Relaxed structures: P63/mmc Zr(10-11) on F-43m InAs(110)

7 cells of Zr(10-11) on 5 of InAs(110), with [2-1-1-3] along [001]; the film is strained by +0.2% and −1.4% in the plane and +0.6% along its normal. The learned potential PET-MAD placed the film on the substrate, for up to three pairs of terminations. DFT then relaxed up to 6 Å on each side of the interface, with the rest of the substrate held and the rest of the film rigid, and the same atoms of each slab alone.

The interface (As55In55Zr70), relaxed in r2SCAN+rVV10:
180
Lattice="0 6.0877 0 -21.5233 0 0 0 0 48" pbc="T T F"
As -19.366 1.722 6.988
As -15.061 1.722 6.988
As -10.756 1.722 6.988
As -6.452 1.722 6.988
As -2.147 1.722 6.988
In -21.52 0.433 7.721
In -17.216 0.433 7.721
In -12.911 0.433 7.721
In -8.607 0.433 7.721
In -4.302 0.433 7.721
In -19.361 3.034 9.3
In -15.057 3.034 9.3
In -10.752 3.034 9.3
In -6.447 3.034 9.3
In -2.143 3.034 9.3
As -21.514 4.554 9.422
As -17.21 4.554 9.422
As -12.905 4.554 9.422
As -8.6 4.554 9.422
As -4.296 4.554 9.422
As -19.367 1.553 11.515
As -15.062 1.553 11.515
As -10.758 1.553 11.515
As -6.453 1.553 11.515
As -2.148 1.553 11.515
In -21.52 0.021 11.574
In -17.215 0.021 11.574
In -12.911 0.021 11.574
In -8.606 0.021 11.574
In -4.301 0.021 11.574
In -19.371 3.044 13.692
In -15.066 3.044 13.692
In -10.762 3.044 13.692
In -6.457 3.044 13.692
In -2.152 3.044 13.692
As -17.219 4.566 13.692
As -12.914 4.566 13.692
As -8.609 4.566 13.692
As -4.305 4.566 13.692
As 0 4.566 13.692
In -17.219 0 15.844
In -12.914 0 15.844
In -8.609 0 15.844
In -4.305 0 15.844
In 0 0 15.844
As -19.371 1.522 15.844
As -15.066 1.522 15.844
As -10.762 1.522 15.844
As -6.457 1.522 15.844
As -2.152 1.522 15.844
In -19.371 3.044 17.996
In -15.066 3.044 17.996
In -10.762 3.044 17.996
In -6.457 3.044 17.996
In -2.152 3.044 17.996
As -17.219 4.566 17.996
As -12.914 4.566 17.996
As -8.609 4.566 17.996
As -4.305 4.566 17.996
As 0 4.566 17.996
In -17.219 0 20.149
In -12.914 0 20.149
In -8.609 0 20.149
In -4.305 0 20.149
In 0 0 20.149
As -19.371 1.522 20.149
As -15.066 1.522 20.149
As -10.762 1.522 20.149
As -6.457 1.522 20.149
As -2.152 1.522 20.149
In -19.371 3.044 22.301
In -15.066 3.044 22.301
In -10.762 3.044 22.301
In -6.457 3.044 22.301
In -2.152 3.044 22.301
As -17.219 4.566 22.301
As -12.914 4.566 22.301
As -8.609 4.566 22.301
As -4.305 4.566 22.301
As 0 4.566 22.301
As -2.205 1.381 24.322
In -12.85 0.007 24.441
In -21.484 0.051 24.424
In -17.266 0.066 24.4
As -15.048 1.441 24.384
As -10.711 1.535 24.415
In -4.406 6.056 24.448
As -6.49 1.568 24.507
In -8.589 6.072 24.476
As -19.372 1.639 24.615
In -2.237 2.862 26.431
As -12.866 4.367 26.428
As -0.148 4.474 26.448
In -15.106 2.955 26.494
As -4.348 4.435 26.51
In -10.568 3.059 26.576
As -17.091 4.675 26.551
In -6.647 3.104 26.678
In -19.333 3.306 26.796
As -8.608 4.89 26.84
In -10.263 1.339 28.693
As -2.066 1.598 28.803
In -0.883 5.11 28.846
In -13.091 5.383 28.774
In -4.189 5.575 28.835
As -15.547 2.05 28.995
In -16.343 5.453 28.952
As -6.801 2.285 29.237
As -19.377 3.323 29.52
Zr -7.886 5.43 29.535
As -9.901 3.911 30.196
Zr -21.167 1.547 30.298
Zr -17.624 1.651 30.71
Zr -14.351 0.573 31.015
Zr -2.243 3.224 31.029
Zr -5.453 3.988 31.071
Zr -11.231 5.995 31.054
Zr -2.512 0.12 31.222
Zr -14.988 3.657 31.244
Zr -5.595 0.904 31.28
Zr -8.678 1.84 31.336
Zr -11.98 2.81 31.389
Zr -21.043 4.716 31.384
Zr -17.89 4.675 31.428
Zr -19.336 0.57 33.224
Zr -0.728 1.603 33.211
Zr -9.839 4.173 33.19
Zr -3.75 2.242 33.415
Zr -12.917 4.959 33.434
Zr -6.783 3.002 33.513
Zr -16.006 5.768 33.466
Zr -7.498 6.073 33.59
Zr -16.802 2.694 33.722
Zr -4.459 5.294 33.716
Zr -10.591 1.139 33.8
Zr -13.749 1.897 33.766
Zr -19.808 3.558 33.81
Zr -1.418 4.549 33.814
Zr -2.498 0.564 35.824
Zr -5.573 1.434 35.824
Zr -8.647 2.303 35.824
Zr -11.722 3.173 35.824
Zr -14.797 4.043 35.824
Zr -17.872 4.913 35.824
Zr -20.946 5.782 35.824
Zr -12.534 0.141 36.209
Zr -15.609 1.011 36.209
Zr -18.684 1.881 36.209
Zr -0.235 2.75 36.209
Zr -3.31 3.62 36.209
Zr -6.385 4.489 36.209
Zr -9.46 5.359 36.209
Zr -7.469 0.594 38.282
Zr -10.544 1.464 38.282
Zr -13.619 2.334 38.282
Zr -16.694 3.203 38.282
Zr -19.768 4.073 38.282
Zr -1.32 4.943 38.282
Zr -4.395 5.812 38.282
Zr -17.457 0.149 38.751
Zr -20.532 1.018 38.751
Zr -2.083 1.888 38.751
Zr -5.158 2.758 38.751
Zr -8.233 3.627 38.751
Zr -11.308 4.497 38.751
Zr -14.382 5.367 38.751
Zr -12.375 0.744 40.672
Zr -15.45 1.613 40.672
Zr -18.525 2.483 40.672
Zr -0.076 3.353 40.672
Zr -3.151 4.222 40.672
Zr -6.226 5.092 40.672
Zr -9.3 5.962 40.672
Zr -0.853 0.232 41.03
Zr -3.928 1.101 41.03
Zr -7.002 1.971 41.03
Zr -10.077 2.841 41.03
Zr -13.152 3.71 41.03
Zr -16.227 4.58 41.03
Zr -19.301 5.449 41.03

The strained slab of P63/mmc Zr(10-11) alone (Zr70), relaxed in r2SCAN+rVV10:
70
Lattice="0 6.0877 0 -21.5233 0 0 0 0 23.04" pbc="T T F"
Zr -14.17 0.51 6.486
Zr -17.245 1.38 6.488
Zr -20.319 2.25 6.487
Zr -1.872 3.119 6.487
Zr -4.945 3.99 6.488
Zr -8.021 4.857 6.486
Zr -11.095 5.73 6.488
Zr -2.653 0.029 6.863
Zr -5.727 0.899 6.863
Zr -8.802 1.767 6.863
Zr -11.877 2.64 6.862
Zr -14.951 3.508 6.863
Zr -18.027 4.378 6.862
Zr -21.101 5.247 6.863
Zr -19.108 0.606 8.818
Zr -0.66 1.476 8.817
Zr -3.735 2.346 8.818
Zr -6.81 3.216 8.817
Zr -9.885 4.086 8.818
Zr -12.959 4.956 8.817
Zr -16.034 5.824 8.817
Zr -7.586 0.167 9.234
Zr -10.66 1.036 9.234
Zr -13.735 1.907 9.233
Zr -16.81 2.775 9.234
Zr -19.885 3.645 9.234
Zr -1.436 4.515 9.234
Zr -4.511 5.384 9.234
Zr -2.52 0.587 11.325
Zr -5.595 1.457 11.325
Zr -8.67 2.326 11.325
Zr -11.745 3.196 11.325
Zr -14.819 4.066 11.325
Zr -17.894 4.936 11.325
Zr -20.969 5.805 11.325
Zr -12.557 0.164 11.71
Zr -15.631 1.034 11.71
Zr -18.706 1.903 11.71
Zr -0.258 2.773 11.71
Zr -3.332 3.643 11.71
Zr -6.407 4.513 11.71
Zr -9.482 5.382 11.71
Zr -7.492 0.617 13.783
Zr -10.567 1.487 13.783
Zr -13.641 2.357 13.783
Zr -16.716 3.226 13.783
Zr -19.791 4.096 13.783
Zr -1.342 4.966 13.783
Zr -4.417 5.835 13.783
Zr -17.48 0.172 14.252
Zr -20.554 1.041 14.252
Zr -2.106 1.911 14.252
Zr -5.181 2.781 14.252
Zr -8.255 3.65 14.252
Zr -11.33 4.52 14.252
Zr -14.405 5.39 14.252
Zr -12.398 0.767 16.172
Zr -15.472 1.636 16.172
Zr -18.547 2.506 16.172
Zr -0.099 3.376 16.172
Zr -3.173 4.245 16.172
Zr -6.248 5.115 16.172
Zr -9.323 5.985 16.172
Zr -0.875 0.255 16.531
Zr -3.95 1.124 16.531
Zr -7.025 1.994 16.531
Zr -10.1 2.864 16.531
Zr -13.174 3.733 16.531
Zr -16.249 4.603 16.531
Zr -19.324 5.473 16.531
